Relaxed structures: Cc Cu2SiS3(010) on Pa-3 MgTe2(110)

2 cells of Cu2SiS3(010) on 1 of MgTe2(110), with [101] along [001]; the film is strained by −2.1% and −4.2% in the plane and +2.3% along its normal. The learned potential PET-MAD placed the film on the substrate, for up to three pairs of terminations. DFT then relaxed up to 6 Å on each side of the interface, with the rest of the substrate held and the rest of the film rigid, and the same atoms of each slab alone.

The interface (32 Cu, 18 Mg, 48 S, 16 Si and 36 Te atoms), relaxed in r2SCAN+rVV10:
150
Lattice="7.0431 0 0 0 9.9604 0 0 0 60.48" pbc="T T F"
Te 4.68 4.923 7.652
Te 4.367 8.888 8.726
Te 2.595 1.087 8.806
Mg 7.023 5.008 9.198
Mg 6.939 0.112 9.285
Te 2.855 5.048 9.754
Te 6.169 2.602 10.287
Mg 3.574 7.519 11.226
Mg 3.378 2.477 11.276
Te 0.875 8.564 11.406
Te 6.234 6.386 11.485
Te 0.774 2.488 12.538
Te 4.297 0.016 12.684
Mg 0 0 13.833
Te 4.319 3.852 13.833
Mg 0 4.98 13.833
Te 2.724 6.108 13.833
Te 2.724 0 14.961
Te 6.246 7.47 15.195
Te 6.246 1.362 16.323
Mg 3.522 2.49 16.323
Te 0.797 3.618 16.323
Mg 3.522 7.47 16.323
Te 0.797 7.47 17.451
Te 4.319 4.98 17.686
Mg 0 0 18.813
Te 2.724 1.128 18.813
Mg 0 4.98 18.813
Te 4.319 8.832 18.813
Te 2.724 4.98 19.941
Te 6.246 2.49 20.176
Mg 3.522 2.49 21.304
Te 6.246 6.342 21.304
Mg 3.522 7.47 21.304
Te 0.797 8.598 21.304
Te 0.797 2.49 22.431
Te 4.319 0 22.666
Mg 0 0 23.794
Te 4.319 3.852 23.794
Mg 0 4.98 23.794
Te 2.724 6.108 23.794
Te 2.807 9.919 25.008
Te 6.287 7.518 25.239
Te 0.881 3.545 26.107
Te 6.239 1.363 26.329
Mg 3.654 2.659 26.346
Mg 3.558 7.189 26.284
Te 0.867 7.598 27.5
Te 4.021 4.973 27.909
Mg 6.696 5.161 28.183
Te 2.659 1.093 28.786
Mg 6.899 0.129 28.897
Te 4.338 8.638 29.207
Te 0.732 3.196 29.768
S 6.309 0.689 31.411
S 2.829 5.879 31.426
S 6.484 5.932 31.455
Si 4.537 9.497 31.638
S 2.915 0.921 31.708
Si 1.146 4.689 31.743
Cu 4.664 4.963 32.245
Cu 1.097 9.898 32.36
Cu 6.489 1.876 33.365
S 4.56 8.35 33.406
S 1.054 3.44 33.473
Cu 2.906 6.823 33.459
Cu 6.292 6.907 33.497
Cu 2.8 2.053 33.657
S 4.691 3.293 33.701
S 1.105 8.209 33.769
S 6.434 0.83 35.424
Cu 1.146 4.465 35.446
Si 4.534 4.457 35.432
Si 0.976 9.444 35.449
Cu 4.669 9.415 35.398
S 2.798 0.733 35.55
S 6.324 5.736 35.534
S 2.937 5.79 35.473
S 4.563 3.207 37.251
S 1.042 8.187 37.251
Cu 6.423 1.937 37.416
Si 2.749 1.98 37.373
S 1.152 3.297 37.364
Cu 2.902 6.918 37.416
Si 6.271 6.96 37.373
S 4.674 8.278 37.364
S 2.899 0.826 39.102
S 6.42 5.807 39.102
Cu 4.666 4.415 39.162
Cu 1.145 9.395 39.162
Cu 1.145 4.414 39.321
Cu 4.666 9.394 39.321
S 6.419 0.827 39.379
S 2.897 5.807 39.379
Cu 2.905 1.931 41.066
Si 6.267 1.983 41.106
S 4.671 3.301 41.118
Cu 6.427 6.912 41.066
Si 2.745 6.963 41.106
S 1.15 8.282 41.118
S 1.044 3.203 41.23
S 4.565 8.183 41.23
S 6.324 0.717 42.913
S 2.802 5.697 42.913
S 2.913 0.807 43.026
Si 0.988 4.47 43.034
S 6.435 5.788 43.026
Si 4.51 9.451 43.034
Cu 4.662 4.427 43.077
Cu 1.141 9.408 43.077
Cu 6.427 1.925 44.823
S 1.138 3.317 44.764
Cu 2.906 6.905 44.823
S 4.66 8.297 44.764
Cu 2.905 1.924 44.982
S 4.658 3.317 45.04
Cu 6.427 6.904 44.982
S 1.136 8.297 45.04
Cu 1.145 4.422 46.728
Cu 4.666 9.402 46.728
S 6.432 0.811 46.779
Si 4.506 4.473 46.768
S 2.911 5.792 46.779
Si 0.984 9.453 46.768
S 2.804 0.713 46.891
S 6.326 5.693 46.891
S 4.56 3.224 48.595
S 1.038 8.204 48.595
Cu 6.42 1.909 48.745
Si 2.756 1.979 48.695
S 1.153 3.3 48.691
Cu 2.898 6.889 48.745
Si 6.277 6.959 48.695
S 4.674 8.28 48.691
S 2.889 0.799 50.4
S 6.41 5.779 50.4
S 6.361 0.802 50.701
Cu 4.663 4.333 50.678
S 2.84 5.782 50.701
Cu 1.142 9.313 50.678
Cu 1.028 4.24 50.801
Cu 4.55 9.22 50.801
Cu 2.879 2.438 51.856
Si 6.428 2.521 51.893
Cu 6.401 7.419 51.856
Si 2.906 7.501 51.893
S 4.711 3.311 52.711
S 1.19 8.292 52.711
S 1.073 3.233 52.839
S 4.595 8.213 52.839

The strained slab of Cc Cu2SiS3(010) alone (32 Cu, 48 S and 16 Si atoms), relaxed in r2SCAN+rVV10:
96
Lattice="7.0431 0 0 0 9.9604 0 0 0 34.56" pbc="T T F"
S 6.385 0.761 6.508
S 2.867 5.741 6.507
S 2.97 0.838 6.616
S 6.495 5.82 6.619
Si 4.688 0.039 7.447
Si 1.169 5.018 7.447
Cu 4.675 4.94 7.478
Cu 1.15 9.92 7.478
Cu 6.343 1.768 8.537
Cu 2.821 6.747 8.536
Cu 2.93 1.864 8.65
S 1.099 3.285 8.631
S 4.618 8.266 8.631
Cu 6.448 6.846 8.653
S 4.678 3.298 8.945
S 1.155 8.278 8.945
Cu 1.156 4.403 10.594
Cu 4.678 9.383 10.595
S 2.821 0.735 10.745
S 6.451 0.817 10.654
Si 4.53 4.472 10.661
S 6.343 5.715 10.745
S 2.929 5.797 10.654
Si 1.009 9.452 10.661
S 4.586 3.207 12.456
S 1.064 8.188 12.456
Cu 6.446 1.938 12.621
Si 2.772 1.981 12.578
S 1.175 3.298 12.569
Cu 2.924 6.918 12.621
Si 6.293 6.961 12.578
S 4.697 8.278 12.569
S 2.922 0.827 14.307
S 6.443 5.807 14.307
Cu 4.689 4.415 14.367
Cu 1.167 9.396 14.367
Cu 1.167 4.414 14.526
Cu 4.689 9.394 14.526
S 6.441 0.827 14.584
S 2.92 5.807 14.584
Cu 2.928 1.932 16.271
Si 6.289 1.983 16.311
S 4.694 3.302 16.323
Cu 6.45 6.912 16.271
Si 2.768 6.963 16.311
S 1.173 8.282 16.323
S 1.066 3.203 16.435
S 4.588 8.183 16.435
S 6.347 0.717 18.117
S 2.825 5.698 18.117
S 2.936 0.808 18.23
Si 1.011 4.471 18.239
S 6.457 5.788 18.23
Si 4.532 9.451 18.239
Cu 4.685 4.428 18.282
Cu 1.164 9.408 18.282
Cu 6.45 1.925 20.028
S 1.161 3.317 19.969
Cu 2.928 6.905 20.028
S 4.682 8.297 19.969
Cu 2.928 1.924 20.187
S 4.681 3.317 20.245
Cu 6.449 6.904 20.187
S 1.159 8.298 20.245
Cu 1.167 4.422 21.933
Cu 4.689 9.402 21.933
S 6.455 0.812 21.985
Si 4.529 4.473 21.973
S 2.933 5.792 21.985
Si 1.007 9.454 21.973
S 2.827 0.713 22.096
S 6.349 5.693 22.096
S 4.582 3.225 23.8
S 1.061 8.205 23.8
Cu 6.443 1.91 23.95
Si 2.778 1.979 23.9
S 1.175 3.301 23.896
Cu 2.921 6.89 23.95
Si 6.3 6.959 23.9
S 4.697 8.281 23.896
S 2.911 0.799 25.605
S 6.433 5.779 25.605
S 6.384 0.802 25.906
Cu 4.686 4.333 25.883
S 2.863 5.782 25.906
Cu 1.165 9.314 25.883
Cu 1.051 4.24 26.006
Cu 4.572 9.22 26.006
Cu 2.902 2.439 27.061
Si 6.45 2.521 27.098
Cu 6.423 7.419 27.061
Si 2.929 7.501 27.098
S 4.734 3.312 27.916
S 1.212 8.292 27.916
S 1.096 3.233 28.043
S 4.617 8.213 28.043
